Relaxed structures: Ga(010) on TaN-ended TaN(11−21) (ε-TaN structure)

The metal film is strained to fit the substrate, and the learned potential PET-MAD placed it. DFT then relaxed the substrate's upper half and the film's two nearest planes, with the rest of the film rigid.

The strained film alone (84 Ga atoms), relaxed in r2SCAN+rVV10:
84
Lattice="5.9465 0 0 2.5642 23.5442 0 0 0 31.261" pbc="T T F"
Ga 6.223 19.755 15.633
Ga 4.979 12.901 15.787
Ga 6.802 8.432 15.948
Ga 4.213 17.857 16.04
Ga 3.821 8.329 16.331
Ga 7.865 21.723 16.288
Ga 4.176 15.195 16.529
Ga 1.104 2.747 16.641
Ga 3.524 10.989 16.602
Ga 0.86 0.231 16.714
Ga 6.995 11.667 16.841
Ga 7.645 18.08 17.047
Ga 4.949 21.663 17.046
Ga 5.442 4.415 17.887
Ga 2.403 6.702 17.945
Ga 2.851 4.149 18.032
Ga 5.622 7.061 18.03
Ga 5.353 9.851 18.107
Ga 6.239 13.893 18.101
Ga 2.248 15.703 18.134
Ga 5.696 16.551 18.108
Ga 2.874 20.113 18.126
Ga 2.872 1.469 18.175
Ga 5.367 19.2 18.178
Ga 1.967 9.416 18.261
Ga 3.611 13.098 18.42
Ga 5.452 1.703 18.591
Ga 6.888 22.718 18.578
Ga 2.466 0.342 20.518
Ga 2.923 3.134 20.518
Ga 5.381 3.706 20.518
Ga 5.838 6.497 20.518
Ga 2.349 7.069 20.518
Ga 2.806 9.861 20.518
Ga 5.264 10.433 20.518
Ga 5.721 13.224 20.518
Ga 2.232 13.796 20.518
Ga 2.689 16.588 20.518
Ga 5.147 17.16 20.518
Ga 5.604 19.951 20.518
Ga 8.062 20.523 20.518
Ga 2.572 23.315 20.518
Ga 4.439 1.452 21.942
Ga 0.95 2.024 21.942
Ga 1.407 4.816 21.942
Ga 3.865 5.388 21.942
Ga 4.322 8.179 21.942
Ga 6.78 8.751 21.942
Ga 1.29 11.543 21.942
Ga 3.748 12.114 21.942
Ga 4.205 14.906 21.942
Ga 6.663 15.478 21.942
Ga 7.12 18.269 21.942
Ga 3.631 18.841 21.942
Ga 4.088 21.633 21.942
Ga 6.546 22.205 21.942
Ga 1.466 1.452 24.299
Ga 3.923 2.024 24.299
Ga 4.38 4.816 24.299
Ga 0.892 5.388 24.299
Ga 1.349 8.179 24.299
Ga 3.806 8.751 24.299
Ga 4.264 11.543 24.299
Ga 6.721 12.114 24.299
Ga 7.178 14.906 24.299
Ga 3.69 15.478 24.299
Ga 4.147 18.269 24.299
Ga 6.604 18.841 24.299
Ga 7.061 21.633 24.299
Ga 3.573 22.205 24.299
Ga 5.439 0.342 25.724
Ga 5.896 3.134 25.724
Ga 2.407 3.706 25.724
Ga 2.865 6.497 25.724
Ga 5.322 7.069 25.724
Ga 5.779 9.861 25.724
Ga 2.291 10.433 25.724
Ga 2.748 13.224 25.724
Ga 5.205 13.796 25.724
Ga 5.662 16.588 25.724
Ga 2.174 17.16 25.724
Ga 2.631 19.951 25.724
Ga 5.089 20.523 25.724
Ga 5.546 23.315 25.724

The substrate's slab alone (60 N and 60 Ta atoms), relaxed in r2SCAN+rVV10:
120
Lattice="5.9465 0 0 2.5642 23.5442 0 0 0 31.261" pbc="T T F"
N 4.218 2.735 5.5
N 3.372 8.621 5.5
N 2.526 14.507 5.5
N 7.627 20.393 5.5
N 1.261 1.68 6.33
Ta 4.178 4.463 6.257
N 6.362 7.566 6.33
Ta 3.333 10.348 6.257
N 5.516 13.452 6.33
Ta 2.487 16.235 6.257
N 4.671 19.338 6.33
Ta 7.588 22.121 6.257
N 3.668 0.062 6.574
N 2.823 5.948 6.574
N 1.977 11.834 6.574
N 7.078 17.72 6.574
Ta 5.208 1.657 6.729
Ta 4.363 7.543 6.729
Ta 3.517 13.429 6.729
Ta 2.671 19.315 6.729
Ta 0.792 5.702 6.825
Ta 5.893 11.588 6.825
Ta 5.048 17.474 6.825
Ta 4.202 23.36 6.825
Ta 2.24 2.652 7.735
Ta 1.394 8.538 7.735
Ta 6.495 14.424 7.735
Ta 5.65 20.31 7.735
N 5.058 5.81 8.11
N 4.213 11.696 8.11
N 3.367 17.582 8.11
N 8.468 23.468 8.11
N 4.017 1.968 8.535
N 1.384 4.321 8.486
N 3.172 7.854 8.535
N 6.485 10.207 8.486
N 2.326 13.741 8.535
N 5.639 16.093 8.486
N 7.427 19.627 8.535
N 4.794 21.979 8.486
Ta 5.268 3.783 8.735
Ta 3.004 5.747 8.731
Ta 4.422 9.669 8.735
Ta 2.158 11.633 8.731
Ta 3.577 15.555 8.735
Ta 7.259 17.519 8.731
Ta 2.731 21.441 8.735
Ta 6.413 23.405 8.731
Ta 0.846 0.976 9.685
Ta 5.947 6.862 9.685
Ta 5.101 12.748 9.685
Ta 4.255 18.634 9.685
N 3.636 4.202 10.105
N 2.791 10.088 10.105
N 1.945 15.974 10.105
N 7.046 21.86 10.105
N 2.614 0.349 10.457
N 5.93 2.622 10.471
N 1.768 6.235 10.457
N 5.085 8.508 10.471
N 6.869 12.121 10.457
N 4.239 14.394 10.471
N 6.024 18.007 10.457
N 3.393 20.28 10.471
Ta 3.817 2.13 10.663
Ta 1.577 4.08 10.658
Ta 2.971 8.015 10.663
Ta 6.678 9.966 10.658
Ta 2.126 13.902 10.663
Ta 5.832 15.852 10.658
Ta 7.226 19.788 10.663
Ta 4.987 21.738 10.658
Ta 4.527 5.213 11.635
Ta 3.681 11.099 11.635
Ta 2.836 16.985 11.635
Ta 7.937 22.872 11.635
N 2.259 2.595 12.106
N 1.413 8.481 12.106
N 6.514 14.367 12.106
N 5.669 20.253 12.106
N 4.489 1.012 12.363
N 6.32 4.579 12.363
N 3.644 6.898 12.363
N 5.474 10.465 12.363
N 2.798 12.784 12.363
N 4.628 16.352 12.363
N 7.899 18.67 12.363
N 3.783 22.238 12.363
Ta 2.395 0.499 12.614
Ta 6.106 2.432 12.613
Ta 1.549 6.385 12.614
Ta 5.26 8.318 12.613
Ta 6.65 12.271 12.614
Ta 4.415 14.204 12.613
Ta 5.805 18.157 12.614
Ta 3.569 20.09 12.613
Ta 3.183 3.659 13.611
Ta 2.337 9.545 13.611
Ta 7.438 15.431 13.611
Ta 6.593 21.317 13.611
N 0.766 0.878 13.937
N 5.867 6.764 13.937
N 5.021 12.65 13.937
N 4.176 18.536 13.937
Ta 4.692 0.767 14.377
N 4.937 2.941 14.388
Ta 6.045 4.751 14.376
N 2.214 5.294 14.384
Ta 3.846 6.653 14.377
N 4.091 8.827 14.388
Ta 5.199 10.637 14.376
N 1.369 11.18 14.384
Ta 3.001 12.539 14.377
N 3.246 14.713 14.388
Ta 4.354 16.523 14.376
N 6.47 17.066 14.384
Ta 2.155 18.425 14.377
N 2.4 20.599 14.388
Ta 3.508 22.409 14.376
N 5.624 22.952 14.384

The strained film alone (84 Ga atoms), relaxed in r2SCAN+rVV10:
84
Lattice="5.9465 0 0 2.5642 23.5442 0 0 0 31.261" pbc="T T F"
Ga 0.998 0.457 16.395
Ga 3.548 1.039 16.355
Ga 3.913 3.82 16.395
Ga 0.517 4.402 16.355
Ga 0.882 7.184 16.395
Ga 3.431 7.766 16.355
Ga 3.796 10.547 16.395
Ga 6.346 11.129 16.355
Ga 6.711 13.911 16.395
Ga 3.314 14.493 16.355
Ga 3.68 17.274 16.395
Ga 6.229 17.856 16.355
Ga 6.594 20.637 16.395
Ga 3.198 21.22 16.355
Ga 5.426 2.131 18.018
Ga 2.007 2.717 18.011
Ga 2.394 5.494 18.018
Ga 4.921 6.081 18.011
Ga 5.309 8.858 18.018
Ga 1.89 9.444 18.011
Ga 2.277 12.221 18.018
Ga 4.804 12.808 18.011
Ga 5.192 15.584 18.018
Ga 1.773 16.171 18.011
Ga 2.16 18.948 18.018
Ga 4.688 19.535 18.011
Ga 5.075 22.311 18.018
Ga 7.603 22.898 18.011
Ga 2.492 2.144 20.439
Ga 4.95 2.716 20.439
Ga 5.407 5.507 20.439
Ga 1.919 6.079 20.439
Ga 2.376 8.871 20.439
Ga 4.833 9.443 20.439
Ga 5.29 12.234 20.439
Ga 1.802 12.806 20.439
Ga 2.259 15.598 20.439
Ga 4.716 16.17 20.439
Ga 5.174 18.961 20.439
Ga 7.631 19.533 20.439
Ga 8.088 22.325 20.439
Ga 4.6 22.897 20.439
Ga 4.008 0.462 21.864
Ga 0.52 1.034 21.864
Ga 0.977 3.826 21.864
Ga 3.434 4.398 21.864
Ga 3.891 7.189 21.864
Ga 6.349 7.761 21.864
Ga 6.806 10.553 21.864
Ga 3.318 11.124 21.864
Ga 3.775 13.916 21.864
Ga 6.232 14.488 21.864
Ga 6.689 17.279 21.864
Ga 3.201 17.851 21.864
Ga 3.658 20.643 21.864
Ga 6.115 21.215 21.864
Ga 1.035 0.462 24.221
Ga 3.493 1.034 24.221
Ga 3.95 3.826 24.221
Ga 6.408 4.398 24.221
Ga 0.918 7.189 24.221
Ga 3.376 7.761 24.221
Ga 3.833 10.553 24.221
Ga 6.291 11.124 24.221
Ga 6.748 13.916 24.221
Ga 3.259 14.488 24.221
Ga 3.716 17.279 24.221
Ga 6.174 17.851 24.221
Ga 6.631 20.643 24.221
Ga 3.142 21.215 24.221
Ga 5.466 2.144 25.646
Ga 1.977 2.716 25.646
Ga 2.434 5.507 25.646
Ga 4.892 6.079 25.646
Ga 5.349 8.871 25.646
Ga 1.86 9.443 25.646
Ga 2.317 12.234 25.646
Ga 4.775 12.806 25.646
Ga 5.232 15.598 25.646
Ga 7.69 16.17 25.646
Ga 2.2 18.961 25.646
Ga 4.658 19.533 25.646
Ga 5.115 22.325 25.646
Ga 7.573 22.897 25.646
